Relaxed surfaces of Ir (C2/m)

Miller indices refer to the conventional cell with roughly a = 14.1 Å, b = 2.7 Å, c = 37.5 Å, beta = 92.6°. A slab's termination, or an adsorbate's site, needn't be the most stable one. Unless it was free, the lattice is the bulk crystal's, which may come from another functional.

A (001) slab (Ir98), relaxed in r2SCAN:
98
Lattice="2.7111 0 0 0 14.0945 0 0 0 51.8085" pbc="T T F"
Ir 0 0.137 7.243
Ir 0 1.586 9.207
Ir 1.356 13.156 9.185
Ir 1.356 3.868 9.311
Ir 0 6.201 9.313
Ir 1.356 8.538 9.303
Ir 0 10.847 9.306
Ir 1.356 0.736 11.447
Ir 0 12.488 11.432
Ir 0 3.071 11.468
Ir 1.356 5.424 11.491
Ir 0 7.769 11.483
Ir 1.356 10.12 11.482
Ir 1.356 2.299 13.66
Ir 0 4.659 13.708
Ir 1.356 6.996 13.687
Ir 0 9.347 13.68
Ir 1.356 11.685 13.682
Ir 0 14.032 13.654
Ir 0 1.508 15.899
Ir 1.356 3.847 15.907
Ir 0 6.208 15.916
Ir 1.356 8.559 15.914
Ir 0 10.908 15.904
Ir 1.356 13.261 15.893
Ir 1.356 0.725 18.124
Ir 0 3.073 18.13
Ir 1.356 5.422 18.134
Ir 0 7.769 18.128
Ir 1.356 10.124 18.126
Ir 0 12.473 18.123
Ir 1.356 11.687 20.348
Ir 0 14.036 20.347
Ir 1.356 2.289 20.35
Ir 0 4.637 20.352
Ir 1.356 6.991 20.352
Ir 0 9.34 20.353
Ir 0 1.505 22.572
Ir 1.356 3.854 22.572
Ir 0 6.203 22.571
Ir 1.356 8.553 22.572
Ir 0 10.904 22.572
Ir 1.356 13.252 22.569
Ir 1.356 0.721 24.793
Ir 0 3.07 24.792
Ir 1.356 5.42 24.794
Ir 0 7.768 24.793
Ir 1.356 10.117 24.792
Ir 0 12.467 24.792
Ir 1.356 2.286 27.016
Ir 0 4.635 27.016
Ir 1.356 6.984 27.016
Ir 0 9.334 27.016
Ir 1.356 11.682 27.016
Ir 0 14.031 27.015
Ir 0 1.502 29.236
Ir 1.356 3.851 29.237
Ir 0 6.199 29.239
Ir 1.356 8.547 29.237
Ir 0 10.898 29.237
Ir 1.356 13.248 29.238
Ir 1.356 0.719 31.457
Ir 0 3.067 31.458
Ir 1.356 5.414 31.461
Ir 0 7.763 31.461
Ir 1.356 10.111 31.456
Ir 0 12.46 31.456
Ir 1.356 2.283 33.678
Ir 0 4.631 33.684
Ir 1.356 6.978 33.686
Ir 0 9.326 33.682
Ir 1.356 11.682 33.68
Ir 0 14.029 33.674
Ir 0 1.509 35.901
Ir 1.356 3.848 35.91
Ir 0 6.19 35.915
Ir 1.356 8.542 35.905
Ir 0 10.891 35.895
Ir 1.356 13.242 35.892
Ir 1.356 0.697 38.1
Ir 0 3.057 38.148
Ir 0 7.765 38.126
Ir 1.356 10.104 38.128
Ir 0 12.455 38.121
Ir 1.356 5.419 38.155
Ir 1.356 2.285 40.341
Ir 0 9.33 40.327
Ir 1.356 11.681 40.326
Ir 0 14.026 40.318
Ir 0 4.62 40.362
Ir 1.356 6.962 40.376
Ir 0 1.488 42.498
Ir 1.356 8.604 42.503
Ir 0 10.913 42.505
Ir 1.356 13.25 42.496
Ir 1.356 3.77 42.602
Ir 0 6.294 42.624
Ir 1.356 5.219 44.566

A (201) slab (Ir98), relaxed in r2SCAN:
98
Lattice="2.7111 0 0 -1.3556 38.4935 0 0 0 29.6046" pbc="T T F"
Ir 1.358 38.407 7.284
Ir 1.358 2.095 7.437
Ir 0.001 4.346 7.759
Ir 1.357 6.67 7.994
Ir 0.001 8.972 8.242
Ir 1.357 11.294 8.491
Ir 0 13.62 8.743
Ir 1.356 15.945 8.996
Ir 0 18.274 9.247
Ir 1.358 0.136 9.447
Ir 1.356 20.606 9.499
Ir 0.001 2.501 9.732
Ir 0 22.937 9.751
Ir 1.357 4.821 9.992
Ir 1.355 25.272 10.006
Ir 0 7.16 10.237
Ir -0.001 27.609 10.266
Ir 1.357 9.496 10.486
Ir 1.355 29.942 10.53
Ir 0 11.823 10.74
Ir -0.001 32.262 10.792
Ir 1.356 14.152 10.99
Ir 1.353 34.603 11.113
Ir -0.001 16.483 11.242
Ir 0 36.825 11.189
Ir 1.356 18.814 11.494
Ir -0.001 21.145 11.746
Ir 0.002 0.613 11.766
Ir 1.357 2.978 11.995
Ir 1.355 23.479 11.996
Ir 0.001 5.354 12.249
Ir -0.002 25.811 12.25
Ir 1.357 7.687 12.508
Ir 1.355 28.152 12.512
Ir 0 10.019 12.77
Ir -0.002 30.496 12.784
Ir 1.356 12.355 13.02
Ir 1.354 32.824 13.048
Ir 0 14.685 13.272
Ir -0.003 35.206 13.338
Ir 1.356 17.016 13.526
Ir 0 19.35 13.776
Ir 1.358 1.253 14.047
Ir 1.355 21.682 14.028
Ir 0.002 3.56 14.271
Ir 0 24.014 14.279
Ir 1.357 5.87 14.541
Ir 1.355 26.346 14.532
Ir 0.001 8.218 14.814
Ir -0.001 28.676 14.791
Ir 1.356 10.548 15.073
Ir 1.354 31.024 15.064
Ir 0 12.88 15.325
Ir -0.002 33.334 15.333
Ir 1.356 15.212 15.577
Ir 1.353 35.641 15.557
Ir 0 17.544 15.829
Ir 1.356 19.877 16.079
Ir 0.003 1.688 16.266
Ir 0 22.209 16.332
Ir 1.357 4.069 16.557
Ir 1.355 24.538 16.584
Ir 0.002 6.398 16.82
Ir 0 26.875 16.835
Ir 1.356 8.742 17.092
Ir 1.355 29.206 17.096
Ir 0.002 11.083 17.354
Ir -0.001 31.54 17.356
Ir 1.356 13.415 17.608
Ir 1.354 33.916 17.609
Ir -0.002 36.281 17.838
Ir 0.001 15.749 17.859
Ir 1.355 18.08 18.11
Ir 0 0.068 18.416
Ir 0.001 20.411 18.363
Ir 1.358 2.291 18.492
Ir 1.355 22.742 18.615
Ir 0.001 4.632 18.813
Ir 0 25.07 18.865
Ir 1.357 6.952 19.074
Ir 1.354 27.398 19.118
Ir 0.001 9.284 19.338
Ir 0 29.734 19.368
Ir 1.356 11.622 19.599
Ir 1.354 32.073 19.612
Ir 0 13.956 19.854
Ir -0.001 34.393 19.873
Ir 1.355 16.288 20.105
Ir 1.353 36.758 20.158
Ir 0 18.619 20.357
Ir 1.355 20.949 20.608
Ir 0 23.274 20.861
Ir 1.355 25.6 21.113
Ir -0.001 27.922 21.362
Ir 1.354 30.224 21.611
Ir -0.001 32.548 21.845
Ir 1.353 34.799 22.168
Ir -0.002 36.98 22.321

A (001) slab (Ir49), relaxed in r2SCAN with the first 39 atoms held:
49
Lattice="2.7111 0 0 -1.3556 7.0473 0 0 0 49.7414" pbc="T T F"
Ir 1.356 0.72 11.445
Ir 0 3.08 11.484
Ir 1.356 5.419 11.481
Ir 1.356 2.288 13.667
Ir 0 4.637 13.704
Ir 1.356 6.987 13.66
Ir 0 1.502 15.908
Ir 1.356 3.848 15.905
Ir 0 6.205 15.9
Ir 1.356 0.719 18.124
Ir 0 3.069 18.129
Ir 1.356 5.42 18.126
Ir 0 4.634 20.346
Ir 1.356 6.985 20.349
Ir 1.356 2.287 20.354
Ir 0 1.503 22.571
Ir 1.356 3.853 22.571
Ir 0 6.201 22.569
Ir 1.356 0.721 24.793
Ir 0 3.069 24.793
Ir 1.356 5.419 24.791
Ir 1.356 2.287 27.015
Ir 0 4.635 27.015
Ir 1.356 6.984 27.017
Ir 0 1.503 29.237
Ir 1.356 3.853 29.237
Ir 0 6.202 29.239
Ir 1.356 0.722 31.463
Ir 0 3.069 31.455
Ir 1.356 5.418 31.46
Ir 1.356 2.287 33.679
Ir 0 4.637 33.684
Ir 1.356 6.984 33.682
Ir 0 1.508 35.903
Ir 1.356 3.854 35.901
Ir 0 6.198 35.908
Ir 1.356 0.719 38.104
Ir 0 3.068 38.142
Ir 1.356 5.416 38.149
Ir 0 0.096 7.253
Ir 0 1.552 9.215
Ir 0 6.103 9.214
Ir 1.356 3.808 9.323
Ir 1.356 2.281 40.343
Ir 0 4.633 40.346
Ir 1.356 6.987 40.336
Ir 0 1.498 42.516
Ir 1.356 3.849 42.516
Ir 0 6.198 42.512

A (403) slab (Ir196), relaxed in r2SCAN with the first 68 atoms held:
196
Lattice="2.7111 0 0 -1.3556 78.886 0 0 0 27.4254" pbc="T T F"
Ir 0 76.695 11.461
Ir 0 0.051 11.662
Ir 1.356 2.422 11.665
Ir 0 4.779 11.717
Ir 1.356 7.116 11.782
Ir 0 9.471 11.831
Ir 1.356 11.829 11.884
Ir 0 14.18 11.939
Ir 1.356 16.535 11.992
Ir 0 18.893 12.045
Ir 1.356 21.248 12.098
Ir 0 23.602 12.153
Ir 1.356 25.959 12.203
Ir 0 28.31 12.259
Ir 1.356 30.684 12.31
Ir 0 33.005 12.384
Ir 1.356 35.309 12.412
Ir 1.356 39.833 12.703
Ir 0 42.197 12.793
Ir 1.356 44.544 12.846
Ir 0 46.917 12.893
Ir 1.356 49.277 12.948
Ir 0 51.63 13.004
Ir 1.356 53.988 13.054
Ir 0 56.344 13.109
Ir 1.356 58.699 13.162
Ir 0 61.055 13.216
Ir 1.356 63.413 13.267
Ir 0 65.766 13.323
Ir 1.356 68.126 13.378
Ir 0 70.499 13.424
Ir 1.356 72.846 13.478
Ir 0 75.209 13.567
Ir 1.356 0.848 13.858
Ir 0 3.152 13.887
Ir 1.356 5.473 13.961
Ir 0 7.847 14.011
Ir 1.356 10.198 14.067
Ir 0 12.554 14.118
Ir 1.356 14.909 14.172
Ir 0 17.264 14.225
Ir 1.356 19.621 14.278
Ir 0 21.976 14.331
Ir 1.356 24.328 14.387
Ir 0 26.685 14.439
Ir 1.356 29.041 14.488
Ir 0 31.378 14.553
Ir 1.356 33.735 14.606
Ir 0 36.106 14.608
Ir 1.356 38.348 14.81
Ir 0 40.589 15.011
Ir 1.356 42.96 15.014
Ir 0 45.317 15.066
Ir 1.356 47.654 15.132
Ir 0 50.01 15.18
Ir 1.356 52.368 15.233
Ir 0 54.719 15.288
Ir 1.356 57.074 15.341
Ir 0 59.431 15.395
Ir 1.356 61.787 15.447
Ir 0 64.141 15.502
Ir 1.356 66.497 15.552
Ir 0 68.848 15.608
Ir 1.356 71.222 15.659
Ir 0 73.543 15.733
Ir 1.356 75.847 15.761
Ir 0 1.486 16.052
Ir 1.356 3.849 16.142
Ir 1.356 1.104 7.207
Ir 0 3.381 7.324
Ir 1.356 77.793 7.283
Ir 1.356 5.721 7.361
Ir 0 8.043 7.416
Ir 1.356 10.383 7.465
Ir 0 12.728 7.519
Ir 1.356 15.074 7.573
Ir 0 17.425 7.627
Ir 1.356 19.776 7.68
Ir 0 22.128 7.733
Ir 1.356 24.482 7.787
Ir 0 26.837 7.843
Ir 1.356 29.189 7.896
Ir 0 31.538 7.96
Ir 1.356 33.88 8.056
Ir 0 36.221 8.272
Ir 0 40.781 8.377
Ir 1.356 43.139 8.41
Ir 1.356 38.42 8.484
Ir 0 45.467 8.476
Ir 1.356 47.82 8.53
Ir 0 50.168 8.58
Ir 1.356 52.519 8.637
Ir 0 54.868 8.69
Ir 1.356 57.22 8.742
Ir 0 59.57 8.795
Ir 1.356 61.923 8.849
Ir 0 64.273 8.904
Ir 1.356 66.611 8.956
Ir 0 68.973 9.014
Ir 1.356 71.292 9.071
Ir 0 73.558 9.168
Ir 0 78.227 9.403
Ir 0 1.716 9.457
Ir 1.356 4.051 9.506
Ir 0 6.408 9.552
Ir 1.356 8.758 9.607
Ir 0 11.104 9.657
Ir 1.356 13.453 9.709
Ir 0 15.806 9.762
Ir 1.356 18.158 9.816
Ir 0 20.51 9.869
Ir 1.356 22.865 9.921
Ir 0 25.217 9.976
Ir 1.356 27.573 10.031
Ir 0 29.934 10.088
Ir 1.356 32.278 10.154
Ir 0 34.685 10.227
Ir 1.356 41.529 10.544
Ir 0 39.224 10.551
Ir 0 43.834 10.61
Ir 1.356 46.197 10.67
Ir 0 48.548 10.718
Ir 1.356 50.899 10.769
Ir 0 53.251 10.827
Ir 1.356 55.604 10.878
Ir 0 57.959 10.932
Ir 1.356 60.311 10.985
Ir 0 62.66 11.04
Ir 1.356 65.014 11.095
Ir 0 67.366 11.141
Ir 1.356 69.698 11.217
Ir 0 72.05 11.273
Ir 1.356 74.455 11.272
Ir 0 6.207 16.179
Ir 1.356 8.575 16.238
Ir 0 10.937 16.296
Ir 1.356 13.291 16.349
Ir 0 15.646 16.401
Ir 1.356 17.998 16.455
Ir 0 20.351 16.509
Ir 1.356 22.703 16.562
Ir 0 25.053 16.612
Ir 1.356 27.399 16.666
Ir 0 29.752 16.718
Ir 1.356 32.112 16.76
Ir 0 34.445 16.816
Ir 1.356 36.819 16.862
Ir 1.356 41.399 17.199
Ir 0 43.726 17.218
Ir 1.356 46.061 17.277
Ir 0 48.413 17.367
Ir 1.356 50.765 17.409
Ir 0 53.112 17.463
Ir 1.356 55.463 17.519
Ir 0 57.816 17.571
Ir 1.356 60.169 17.625
Ir 0 62.519 17.675
Ir 1.356 64.866 17.732
Ir 0 67.219 17.786
Ir 1.356 69.571 17.824
Ir 0 71.905 17.904
Ir 1.356 74.27 17.922
Ir 0 76.696 17.869
Ir 1.356 2.265 18.226
Ir 0 4.637 18.326
Ir 0 0.054 18.372
Ir 1.356 6.969 18.373
Ir 0 9.318 18.426
Ir 1.356 11.675 18.482
Ir 0 14.028 18.537
Ir 1.356 16.38 18.591
Ir 0 18.732 18.644
Ir 1.356 21.085 18.697
Ir 0 23.432 18.752
Ir 1.356 25.778 18.805
Ir 0 28.126 18.852
Ir 1.356 30.447 18.909
Ir 0 32.79 18.944
Ir 0 37.28 18.981
Ir 1.356 35.078 19.058
Ir 0 42.208 19.314
Ir 1.356 44.485 19.436
Ir 0 46.8 19.486
Ir 1.356 49.162 19.548
Ir 0 51.502 19.601
Ir 1.356 53.852 19.654
Ir 0 56.203 19.708
Ir 1.356 58.552 19.76
Ir 0 60.904 19.815
Ir 1.356 63.249 19.869
Ir 0 65.604 19.916
Ir 1.356 67.946 19.977
Ir 0 70.273 20.024
Ir 1.356 72.639 20.064
Ir 0 74.919 20.113
Ir 1.356 77.146 20.153

A (403) slab (Ir196), relaxed in r2SCAN with the first 72 atoms held:
196
Lattice="2.7111 0 0 -1.3556 78.886 0 0 0 27.6633" pbc="T T F"
Ir 0 19.057 11.35
Ir 1.356 21.412 11.405
Ir 0 23.768 11.456
Ir 1.356 26.119 11.511
Ir 0 28.493 11.562
Ir 1.356 30.814 11.636
Ir 0 33.118 11.665
Ir 0 37.643 11.955
Ir 1.356 40.006 12.045
Ir 0 42.353 12.099
Ir 1.356 44.726 12.145
Ir 0 47.086 12.2
Ir 1.356 49.439 12.256
Ir 0 51.797 12.306
Ir 1.356 54.153 12.361
Ir 0 56.508 12.414
Ir 1.356 58.864 12.468
Ir 0 61.222 12.519
Ir 1.356 63.575 12.575
Ir 0 65.935 12.63
Ir 1.356 68.308 12.676
Ir 0 70.655 12.73
Ir 1.356 73.018 12.819
Ir 1.356 0.961 13.139
Ir 1.356 77.543 13.11
Ir 0 3.282 13.213
Ir 1.356 5.656 13.264
Ir 0 8.007 13.319
Ir 1.356 10.363 13.37
Ir 0 12.718 13.424
Ir 1.356 15.073 13.477
Ir 0 17.43 13.531
Ir 1.356 19.786 13.583
Ir 0 22.137 13.639
Ir 1.356 24.494 13.691
Ir 0 26.85 13.74
Ir 1.356 29.187 13.805
Ir 0 31.544 13.858
Ir 1.356 33.915 13.861
Ir 0 36.157 14.062
Ir 1.356 38.399 14.263
Ir 0 40.77 14.266
Ir 1.356 43.126 14.319
Ir 0 45.463 14.384
Ir 1.356 47.819 14.433
Ir 0 50.177 14.485
Ir 1.356 52.528 14.541
Ir 0 54.883 14.593
Ir 1.356 57.24 14.647
Ir 0 59.596 14.699
Ir 1.356 61.95 14.754
Ir 0 64.307 14.805
Ir 1.356 66.657 14.86
Ir 0 69.031 14.911
Ir 1.356 71.352 14.985
Ir 0 73.656 15.014
Ir 0 78.181 15.304
Ir 0 1.658 15.394
Ir 1.356 4.005 15.448
Ir 0 6.378 15.494
Ir 1.356 8.738 15.549
Ir 0 11.092 15.605
Ir 1.356 13.45 15.656
Ir 0 15.805 15.71
Ir 1.356 18.161 15.763
Ir 0 20.516 15.817
Ir 1.356 22.874 15.868
Ir 0 25.228 15.924
Ir 1.356 27.588 15.979
Ir 0 29.96 16.025
Ir 1.356 32.308 16.079
Ir 0 34.671 16.168
Ir 1.356 29.501 7.271
Ir 0 31.737 7.339
Ir 1.356 34.062 7.521
Ir 1.356 38.614 7.628
Ir 0 36.259 7.73
Ir 0 40.961 7.657
Ir 1.356 43.286 7.73
Ir 0 45.638 7.782
Ir 1.356 47.981 7.832
Ir 0 50.332 7.889
Ir 1.356 52.679 7.942
Ir 0 55.03 7.994
Ir 1.356 57.381 8.048
Ir 0 59.732 8.101
Ir 1.356 62.083 8.156
Ir 0 64.421 8.208
Ir 1.356 66.781 8.266
Ir 0 69.107 8.333
Ir 1.356 71.371 8.439
Ir 1.356 76.274 8.697
Ir 0 1.887 8.81
Ir 1.356 4.243 8.843
Ir 0 78.494 8.751
Ir 0 6.568 8.896
Ir 1.356 8.909 8.956
Ir 0 11.263 9.004
Ir 1.356 13.611 9.058
Ir 0 15.962 9.112
Ir 1.356 18.316 9.164
Ir 0 20.674 9.216
Ir 1.356 23.023 9.269
Ir 0 25.386 9.329
Ir 1.356 27.714 9.306
Ir 0 30.062 9.427
Ir 1.356 32.555 9.507
Ir 1.356 37.044 9.797
Ir 0 39.344 9.803
Ir 1.356 41.648 9.86
Ir 0 44.01 9.922
Ir 1.356 46.36 9.971
Ir 0 48.711 10.022
Ir 1.356 51.061 10.079
Ir 0 53.415 10.13
Ir 1.356 55.769 10.184
Ir 0 58.12 10.237
Ir 1.356 60.469 10.291
Ir 0 62.824 10.347
Ir 1.356 65.175 10.395
Ir 0 67.504 10.469
Ir 1.356 69.866 10.528
Ir 1.356 74.489 10.455
Ir 0 72.285 10.56
Ir 0 0.242 10.944
Ir 1.356 2.604 10.977
Ir 0 4.937 11.046
Ir 0 76.704 11.006
Ir 1.356 7.289 11.086
Ir 0 9.645 11.14
Ir 1.356 11.992 11.196
Ir 0 14.343 11.247
Ir 1.356 16.7 11.3
Ir 0 39.206 16.448
Ir 1.356 41.534 16.471
Ir 0 43.869 16.529
Ir 1.356 46.222 16.619
Ir 0 48.574 16.662
Ir 1.356 50.92 16.715
Ir 0 53.271 16.772
Ir 1.356 55.624 16.823
Ir 0 57.977 16.877
Ir 1.356 60.325 16.927
Ir 0 62.672 16.984
Ir 1.356 65.026 17.038
Ir 0 67.378 17.078
Ir 1.356 69.71 17.147
Ir 1.356 74.496 17.117
Ir 0 72.072 17.179
Ir 0 0.029 17.564
Ir 1.356 2.448 17.596
Ir 0 4.809 17.655
Ir 1.356 7.138 17.729
Ir 0 76.711 17.666
Ir 0 9.488 17.777
Ir 1.356 11.842 17.833
Ir 0 14.19 17.886
Ir 1.356 16.541 17.939
Ir 0 18.892 17.992
Ir 1.356 21.244 18.043
Ir 0 23.596 18.097
Ir 1.356 25.937 18.146
Ir 0 28.27 18.191
Ir 1.356 30.666 18.227
Ir 1.356 35.12 18.272
Ir 0 32.968 18.504
Ir 1.356 40.016 18.566
Ir 0 42.293 18.687
Ir 1.356 44.608 18.738
Ir 0 46.97 18.8
Ir 1.356 49.31 18.853
Ir 0 51.659 18.906
Ir 1.356 54.011 18.96
Ir 0 56.36 19.012
Ir 1.356 58.71 19.067
Ir 0 61.055 19.121
Ir 1.356 63.408 19.168
Ir 0 65.748 19.228
Ir 1.356 68.072 19.281
Ir 0 70.427 19.314
Ir 1.356 72.707 19.373
Ir 0 74.926 19.426
Ir 1.356 0.942 19.685
Ir 0 3.205 19.791
Ir 1.356 5.531 19.858
Ir 0 7.89 19.916
Ir 1.356 10.227 19.968
Ir 0 12.577 20.022
Ir 1.356 14.926 20.076
Ir 0 17.273 20.129
Ir 1.356 19.621 20.181
Ir 0 21.965 20.232
Ir 1.356 24.294 20.292
Ir 0 26.64 20.331
Ir 1.356 28.956 20.397
Ir 0 31.186 20.406

A (101) slab (Ir98), relaxed in r2SCAN with the first 37 atoms held:
98
Lattice="2.7111 0 0 0 40.6766 0 0 0 27.2271" pbc="T T F"
Ir 1.356 37.086 11.257
Ir 0 30.221 11.417
Ir 1.356 32.472 11.433
Ir 0 34.723 11.449
Ir 1.356 27.858 11.61
Ir 0 25.505 11.751
Ir 1.356 23.17 11.879
Ir 0 20.819 12.024
Ir 1.356 18.465 12.166
Ir 0 16.117 12.304
Ir 1.356 13.765 12.446
Ir 0 11.412 12.586
Ir 1.356 9.06 12.728
Ir 0 6.709 12.867
Ir 1.356 4.356 13.011
Ir 0 2.009 13.149
Ir 1.356 40.316 13.294
Ir 0 37.996 13.411
Ir 1.356 35.698 13.572
Ir 1.356 31.164 13.655
Ir 0 28.802 13.76
Ir 1.356 26.458 13.9
Ir 0 24.09 14.049
Ir 1.356 21.733 14.189
Ir 0 19.383 14.326
Ir 1.356 17.029 14.47
Ir 0 14.677 14.61
Ir 1.356 12.325 14.751
Ir 0 9.973 14.891
Ir 1.356 7.619 15.035
Ir 0 5.269 15.172
Ir 1.356 2.912 15.312
Ir 0 0.544 15.461
Ir 1.356 38.877 15.601
Ir 0 36.514 15.706
Ir 0 31.981 15.789
Ir 1.356 29.682 15.95
Ir 1.356 25.963 7.328
Ir 0 28.242 7.267
Ir 0 23.657 7.469
Ir 1.356 21.3 7.603
Ir 0 18.965 7.742
Ir 1.356 16.621 7.882
Ir 0 14.274 8.023
Ir 1.356 11.928 8.164
Ir 0 9.581 8.304
Ir 1.356 7.239 8.442
Ir 0 4.889 8.59
Ir 1.356 2.551 8.718
Ir 0 0.233 8.859
Ir 1.356 38.543 9.009
Ir 0 36.258 9.13
Ir 1.356 29.223 9.312
Ir 1.356 34.029 9.278
Ir 0 26.905 9.477
Ir 1.356 24.579 9.611
Ir 0 22.227 9.714
Ir 1.356 19.881 9.866
Ir 0 17.539 10.006
Ir 1.356 15.192 10.143
Ir 0 12.842 10.285
Ir 1.356 10.493 10.425
Ir 0 8.147 10.568
Ir 1.356 5.804 10.705
Ir 0 3.451 10.842
Ir 1.356 1.103 11.003
Ir 0 39.457 11.105
Ir 0 27.363 16.073
Ir 1.356 24.995 16.202
Ir 0 22.645 16.349
Ir 1.356 20.296 16.493
Ir 0 17.947 16.628
Ir 1.356 15.597 16.771
Ir 0 13.245 16.911
Ir 1.356 10.896 17.053
Ir 0 8.55 17.191
Ir 1.356 6.199 17.33
Ir 0 3.847 17.476
Ir 1.356 1.51 17.591
Ir 0 39.829 17.725
Ir 1.356 32.902 17.796
Ir 0 35.097 17.757
Ir 1.356 37.408 17.954
Ir 0 30.55 18.065
Ir 1.356 28.22 18.213
Ir 0 25.893 18.326
Ir 1.356 23.546 18.471
Ir 0 21.205 18.612
Ir 1.356 18.856 18.75
Ir 0 16.511 18.891
Ir 1.356 14.162 19.033
Ir 0 11.814 19.173
Ir 1.356 9.464 19.313
Ir 0 7.116 19.452
Ir 1.356 4.779 19.591
Ir 0 2.42 19.726
Ir 1.356 0.106 19.861
Ir 0 38.517 19.943

A (11-2) slab (Ir196), relaxed in r2SCAN:
196
Lattice="7.1765 0 0 -2.6851 37.8212 0 0 0 24.0113" pbc="T T F"
Ir 4.573 5.031 7.301
Ir 6.094 7.229 7.297
Ir 0.444 9.49 7.291
Ir 1.97 11.726 7.291
Ir 3.501 13.957 7.295
Ir 5.031 16.192 7.297
Ir -0.617 18.427 7.301
Ir 0.912 20.658 7.307
Ir 2.442 22.892 7.311
Ir 3.97 25.127 7.315
Ir -1.676 27.359 7.317
Ir -0.146 29.587 7.319
Ir 1.393 31.847 7.33
Ir 3.08 2.889 7.376
Ir 2.881 34.067 7.361
Ir 4.391 36.264 7.383
Ir 2.081 5.119 8.1
Ir 3.593 7.341 8.078
Ir 5.129 9.543 8.083
Ir -0.523 11.791 8.081
Ir 1.005 14.029 8.084
Ir 2.536 16.258 8.09
Ir 4.066 18.489 8.094
Ir 5.595 20.727 8.099
Ir -0.052 22.959 8.103
Ir 1.477 25.188 8.107
Ir 3.007 27.426 8.11
Ir 4.534 29.657 8.115
Ir -1.102 31.887 8.112
Ir 0.393 34.127 8.124
Ir 0.583 2.789 8.198
Ir 1.929 36.376 8.183
Ir 6.41 0.715 8.271
Ir 6.699 5.177 8.831
Ir 1.05 7.419 8.815
Ir 2.579 9.673 8.824
Ir 4.111 11.893 8.82
Ir 5.638 14.127 8.817
Ir -0.009 16.364 8.828
Ir 1.522 18.596 8.828
Ir 3.051 20.828 8.833
Ir 4.579 23.062 8.838
Ir -1.068 25.297 8.843
Ir 0.461 27.529 8.847
Ir 1.987 29.762 8.842
Ir -2.128 34.208 8.847
Ir 5.165 2.948 8.903
Ir 3.52 32.001 8.866
Ir -0.615 36.395 8.966
Ir 4.101 5.337 9.841
Ir 5.624 7.539 9.829
Ir -0.033 9.811 9.825
Ir 1.505 12.046 9.828
Ir 3.033 14.271 9.831
Ir 4.564 16.503 9.835
Ir -1.083 18.74 9.838
Ir 0.445 20.973 9.844
Ir 1.976 23.205 9.848
Ir 2.524 3.147 9.851
Ir 3.504 25.44 9.852
Ir 5.033 27.67 9.855
Ir -0.613 29.904 9.854
Ir 0.918 32.149 9.877
Ir 2.437 34.377 9.884
Ir 4.008 36.628 9.894
Ir 5.49 1.066 10.717
Ir -0.008 3.209 10.704
Ir 1.499 5.491 10.681
Ir 3.03 7.722 10.671
Ir 4.561 9.935 10.681
Ir 6.089 12.171 10.684
Ir 0.441 14.413 10.686
Ir 1.97 16.642 10.69
Ir 3.5 18.874 10.694
Ir 5.029 21.112 10.699
Ir -0.618 23.344 10.703
Ir 0.91 25.573 10.707
Ir 2.442 27.809 10.711
Ir 3.967 30.044 10.714
Ir -1.675 32.255 10.72
Ir -0.154 34.483 10.738
Ir 1.342 36.784 10.723
Ir 0.489 7.796 11.542
Ir 2.018 10.047 11.548
Ir 4.58 3.309 11.555
Ir 6.139 5.549 11.557
Ir 3.552 12.272 11.553
Ir 5.081 14.505 11.555
Ir -0.568 16.743 11.56
Ir 0.964 18.975 11.563
Ir 2.492 21.205 11.568
Ir 4.021 23.442 11.574
Ir -1.626 25.675 11.576
Ir -0.095 27.904 11.578
Ir 1.433 30.136 11.583
Ir 2.963 32.39 11.587
Ir 4.493 34.588 11.587
Ir -1.136 36.779 11.6
Ir 2.043 3.509 12.412
Ir 3.59 5.699 12.425
Ir 5.12 7.898 12.424
Ir -0.526 10.152 12.429
Ir 1.002 12.384 12.433
Ir 2.532 14.612 12.435
Ir 4.062 16.846 12.437
Ir 5.591 19.082 12.443
Ir -0.057 21.313 12.448
Ir 1.475 23.544 12.452
Ir 3.002 25.783 12.457
Ir 4.531 28.015 12.458
Ir -1.111 30.241 12.464
Ir 0.418 32.491 12.469
Ir 1.944 34.739 12.454
Ir 3.503 36.979 12.456
Ir 5.278 1.4 13.294
Ir 6.741 3.503 13.288
Ir 1.06 5.804 13.274
Ir 2.582 8.032 13.291
Ir 4.116 10.244 13.297
Ir 5.641 12.478 13.3
Ir -0.003 14.714 13.304
Ir 1.524 16.944 13.309
Ir 3.054 19.176 13.312
Ir 4.583 21.413 13.317
Ir -1.064 23.645 13.321
Ir 0.465 25.875 13.325
Ir 1.994 28.117 13.327
Ir 3.522 30.353 13.33
Ir -2.124 32.565 13.34
Ir -0.593 34.796 13.33
Ir 0.915 37.078 13.307
Ir 4.075 3.659 14.118
Ir 5.646 5.91 14.128
Ir -0.011 8.138 14.134
Ir 1.52 10.383 14.157
Ir 3.05 12.617 14.156
Ir 4.579 14.847 14.159
Ir -1.069 17.083 14.163
Ir 0.462 19.314 14.168
Ir 1.99 21.547 14.173
Ir 3.519 23.785 14.176
Ir 5.05 26.016 14.181
Ir -0.598 28.242 14.184
Ir 0.94 30.476 14.186
Ir 2.459 32.749 14.183
Ir 3.982 34.951 14.17
Ir -1.618 37.14 14.16
Ir 1.521 3.893 15.045
Ir 4.563 8.287 15.146
Ir 2.918 37.339 15.108
Ir 3.034 6.08 15.164
Ir 6.096 10.526 15.169
Ir 0.445 12.759 15.165
Ir 1.975 14.99 15.169
Ir 3.504 17.225 15.174
Ir 5.033 19.46 15.178
Ir -0.615 21.692 15.183
Ir 0.916 23.923 15.184
Ir 2.445 26.16 15.194
Ir 3.972 28.394 15.192
Ir -1.673 30.615 15.187
Ir -0.143 32.869 15.196
Ir 1.384 35.11 15.181
Ir 4.358 1.752 15.74
Ir 6.154 3.912 15.828
Ir 0.324 37.499 15.813
Ir 0.514 6.16 15.887
Ir 2.008 8.401 15.899
Ir 3.549 10.63 15.896
Ir 5.077 12.862 15.901
Ir -0.571 15.1 15.904
Ir 0.959 17.328 15.908
Ir 2.488 19.56 15.912
Ir 4.017 21.799 15.917
Ir -1.63 24.029 15.921
Ir -0.098 26.258 15.927
Ir 1.429 28.496 15.93
Ir 2.954 30.744 15.928
Ir 4.49 32.946 15.933
Ir -1.175 35.168 15.911
Ir 3.692 4.024 16.628
Ir -2.173 37.398 16.635
Ir 5.202 6.221 16.651
Ir -0.487 8.441 16.681
Ir 1.052 10.7 16.693
Ir 2.582 12.929 16.694
Ir 4.113 15.161 16.697
Ir 5.641 17.395 16.701
Ir -0.005 19.629 16.704
Ir 1.524 21.861 16.71
Ir 3.052 24.096 16.714
Ir 4.582 26.331 16.716
Ir -1.064 28.562 16.72
Ir 0.463 30.798 16.72
Ir 1.989 33.059 16.715
Ir 3.51 35.256 16.71
